Relaxed surfaces of CTi3N2 (I4/mmm)

Miller indices refer to the conventional cell with roughly a = 3.0 Å, c = 12.8 Å. A slab's termination, or an adsorbate's site, needn't be the most stable one. Unless it was free, the lattice is the bulk crystal's, which may come from another functional.

A (001) slab with H added as an adsorbate (C8HN16Ti24), relaxed in r2SCAN with the first 24 atoms held:
49
Lattice="6.0188 0 0 0 6.0188 0 0 0 25.4242" pbc="T T F"
N 0 0 6.079
N 3.009 0 6.079
N 0 3.009 6.079
N 3.009 3.009 6.079
Ti 1.505 1.505 6.226
Ti 4.514 1.505 6.226
Ti 1.505 4.514 6.226
Ti 4.514 4.514 6.226
C 1.505 1.505 8.238
C 4.514 1.505 8.238
C 1.505 4.514 8.238
C 4.514 4.514 8.238
Ti 0 0 8.274
Ti 3.009 0 8.274
Ti 0 3.009 8.274
Ti 3.009 3.009 8.274
N 0 0 10.415
N 3.009 0 10.415
Ti 1.505 1.505 10.355
Ti 4.514 1.505 10.355
N 0 3.009 10.415
N 3.009 3.009 10.415
Ti 1.505 4.514 10.355
Ti 4.514 4.514 10.355
Ti 0 0 12.545
N 1.506 1.506 12.508
N 4.513 1.506 12.508
N 1.506 4.513 12.508
N 4.513 4.513 12.508
Ti 3.009 0 12.57
Ti 0 3.009 12.57
Ti 3.009 3.009 12.56
C 0 0 14.665
C 3.009 0 14.69
Ti 1.491 1.491 14.663
Ti 4.528 1.491 14.663
C 0 3.009 14.69
C 3.009 3.009 14.675
Ti 1.491 4.528 14.663
Ti 4.528 4.528 14.663
Ti 3.009 0 16.716
Ti 0 3.009 16.716
Ti 3.009 3.009 16.689
N 1.518 1.518 16.82
N 4.501 1.518 16.82
N 1.518 4.501 16.82
N 4.501 4.501 16.82
Ti 0 0 16.886
H 0 0 18.642

A (001) slab with H added as an adsorbate (C8HN16Ti24), relaxed in r2SCAN with the first 24 atoms held:
49
Lattice="6.0188 0 0 0 6.0188 0 0 0 25.4242" pbc="T T F"
N 0 0 6.079
N 3.009 0 6.079
N 0 3.009 6.079
N 3.009 3.009 6.079
Ti 1.505 1.505 6.226
Ti 4.514 1.505 6.226
Ti 1.505 4.514 6.226
Ti 4.514 4.514 6.226
C 1.505 1.505 8.238
C 4.514 1.505 8.238
C 1.505 4.514 8.238
C 4.514 4.514 8.238
Ti 0 0 8.274
Ti 3.009 0 8.274
Ti 0 3.009 8.274
Ti 3.009 3.009 8.274
N 0 0 10.415
N 3.009 0 10.415
Ti 1.505 1.505 10.355
Ti 4.514 1.505 10.355
N 0 3.009 10.415
N 3.009 3.009 10.415
Ti 1.505 4.514 10.355
Ti 4.514 4.514 10.355
N 1.505 1.505 12.517
N 4.514 1.505 12.503
N 1.505 4.514 12.503
N 4.514 4.514 12.495
Ti 3.016 3.016 12.563
Ti 6.012 3.016 12.563
Ti 3.016 6.012 12.563
Ti 6.012 6.012 12.563
Ti 1.505 1.505 14.572
Ti 4.514 1.505 14.643
Ti 1.505 4.514 14.643
Ti 4.514 4.514 14.626
C 0.004 0.004 14.68
C 3.005 0.004 14.68
C 0.004 3.005 14.68
C 3.005 3.005 14.68
Ti 3.049 3.049 16.685
Ti 5.979 3.049 16.685
Ti 3.049 5.979 16.685
Ti 5.979 5.979 16.685
N 4.514 1.505 16.86
N 1.505 4.514 16.86
N 4.514 4.514 16.85
N 1.505 1.505 17.098
H 1.505 1.505 18.128
